Relaxed surfaces of Cd2ZnO3 (Imm2)

Miller indices refer to the conventional cell with roughly a = 3.5 Å, b = 10.6 Å, c = 5.0 Å. A slab's termination, or an adsorbate's site, needn't be the most stable one. Unless it was free, the lattice is the bulk crystal's, which may come from another functional.

A (100) slab (12 Cd, 18 O and 6 Zn atoms), relaxed in r2SCAN:
36
Lattice="4.9211 0 0 0 10.4162 0 0 0 22.935" pbc="T T F"
O 3.898 1.595 7.143
O 3.898 8.821 7.143
Cd 4.754 3.474 7.339
O 3.608 5.208 7.297
Cd 4.754 6.942 7.339
Zn 4.736 0 7.57
Cd 2.48 1.716 8.803
Cd 2.48 8.7 8.803
O 1.378 3.594 8.876
Zn 2.494 5.208 8.902
O 1.378 6.822 8.876
O 1.13 0 8.992
O 3.833 1.618 10.574
Cd 0.034 3.503 10.638
O 3.553 5.208 10.607
Cd 0.034 6.913 10.638
O 3.833 8.798 10.574
Zn 0.026 0 10.669
O 1.092 0 12.328
Cd 2.494 1.705 12.297
Zn 2.487 5.208 12.266
Cd 2.494 8.711 12.297
O 1.372 3.59 12.361
O 1.372 6.826 12.361
O 3.59 5.208 13.943
Zn 0.033 0 14.033
O 3.839 1.614 14.059
Cd 0.019 3.492 14.132
Cd 0.019 6.924 14.132
O 3.839 8.802 14.059
Zn 2.276 5.208 15.365
O 1.147 0 15.638
Cd 2.294 1.734 15.596
Cd 2.294 8.683 15.596
O 1.438 3.613 15.792
O 1.438 6.803 15.792

A (010) slab (6 Cd, 9 O and 3 Zn atoms), relaxed in r2SCAN with the first 6 atoms held:
18
Lattice="3.422 0 0 0 4.9211 0 0 0 28.3919" pbc="T T F"
Zn 1.711 2.479 12.398
O 0 3.519 12.398
O 1.711 1.362 14.011
Cd 0 4.919 14.097
Cd 1.711 2.458 15.907
O 0 3.823 15.994
O 1.711 1 7.229
Zn 0 0.294 7.476
Cd 1.711 2.495 8.837
O 0 3.828 8.825
Cd 0 0.023 10.732
O 1.711 1.386 10.766
Zn 0 0.03 17.591
O 1.711 1.065 17.612
O 0 3.818 19.208
Cd 1.711 2.47 19.336
Cd 0 0.211 20.932
O 1.711 1.372 21.214

A (132) slab (12 Cd, 18 O and 6 Zn atoms), relaxed in r2SCAN with the first 12 atoms held:
36
Lattice="6.0089 0 0 0.0663 8.4293 0 0 0 23.3133" pbc="T T F"
O 4.114 3.565 10.653
Cd 2.068 2.763 10.791
Zn 4.052 5.561 10.787
O 5.907 6.199 10.805
Cd 6.054 8.384 10.754
O 2.072 0.578 10.929
O 3.139 6.351 12.385
O 4.867 0.556 12.537
Cd 5.013 2.74 12.486
Cd 1.094 5.55 12.523
Zn 3.078 8.347 12.519
O 1.097 3.364 12.66
O 1.869 0.57 7.323
O 6.011 6.577 7.327
O 4.113 3.408 7.382
Cd 2.201 2.61 7.475
Cd 4.279 5.466 7.467
Zn 0.22 8.39 7.667
O 5.038 0.847 8.958
Zn 5.027 2.827 9.018
O 0.888 3.416 9.025
Cd 1.03 5.595 8.997
Cd 3.114 8.35 9.042
O 3.109 6.183 9.176
O 2.075 0.684 14.116
O 3.867 3.39 14.248
Zn 2.049 2.654 14.25
Cd 4.035 5.569 14.273
Cd 0.094 8.351 14.337
O 0.113 6.161 14.409
Zn 1.309 5.263 15.641
Cd 5.191 2.68 15.813
O 1.132 3.426 15.806
Cd 3.191 8.258 15.856
O 2.849 6.214 15.994
O 5.018 0.63 16.139

A (101) slab (20 Cd, 30 O and 10 Zn atoms), relaxed in r2SCAN with the first 24 atoms held:
60
Lattice="6.0089 0 0 -0.0298 10.3904 0 0 0 28.4276" pbc="T T F"
O 2.003 3.48 12.809
O 4.992 8.675 12.809
O 4.995 1.471 12.982
O 4.771 5.057 12.982
O 1.976 6.666 12.982
O 1.751 10.253 12.982
Cd 2.902 1.637 13.608
Cd 5.966 3.331 13.608
Zn 2.916 5.067 13.62
Cd 5.892 6.832 13.608
Cd 2.946 8.527 13.608
Zn 5.905 10.262 13.62
O 2.977 5.174 15.619
O 5.967 10.369 15.619
O 2.756 1.556 15.792
O 5.969 3.164 15.792
O 5.745 6.751 15.792
O 2.95 8.359 15.792
Zn 0.9 1.565 16.43
Cd 3.876 3.33 16.418
Cd 0.931 5.025 16.418
Zn 3.89 6.76 16.43
Cd 0.857 8.525 16.418
Cd 3.921 10.22 16.418
O 2.662 1.45 7.427
O 0.056 3.29 7.399
O 5.676 6.96 7.419
O 2.776 8.209 7.46
O 5.83 0.221 7.73
Cd 4.117 2.811 7.846
Cd 3.755 10.074 7.831
Cd 0.776 8.755 7.861
Cd 0.553 5.197 7.977
Zn 0.93 1.73 8.091
Zn 4.062 7.201 8.294
O 0.976 1.844 10.142
O 3.793 3.293 10.062
O 1.03 4.99 10.132
O 4.031 6.9 10.195
O 0.722 8.547 10.172
O 3.87 10.068 10.168
Cd 4.914 1.504 10.734
Cd 1.802 10.334 10.744
Zn 1.971 3.397 10.768
Cd 4.936 4.984 10.779
Cd 1.916 6.868 10.766
Zn 4.917 8.579 10.825
O 3.83 6.874 18.407
O 1.089 1.747 18.588
O 3.671 3.089 18.562
O 0.543 4.842 18.607
Zn 4.914 8.328 18.793
O 0.805 8.393 18.808
O 4.06 10.042 18.759
Cd 5.03 1.587 18.977
Cd 1.932 10.223 18.96
Zn 1.893 3.539 19.25
Cd 4.589 4.97 19.425
Cd 1.814 6.542 19.414
O 2.708 4.9 20.453
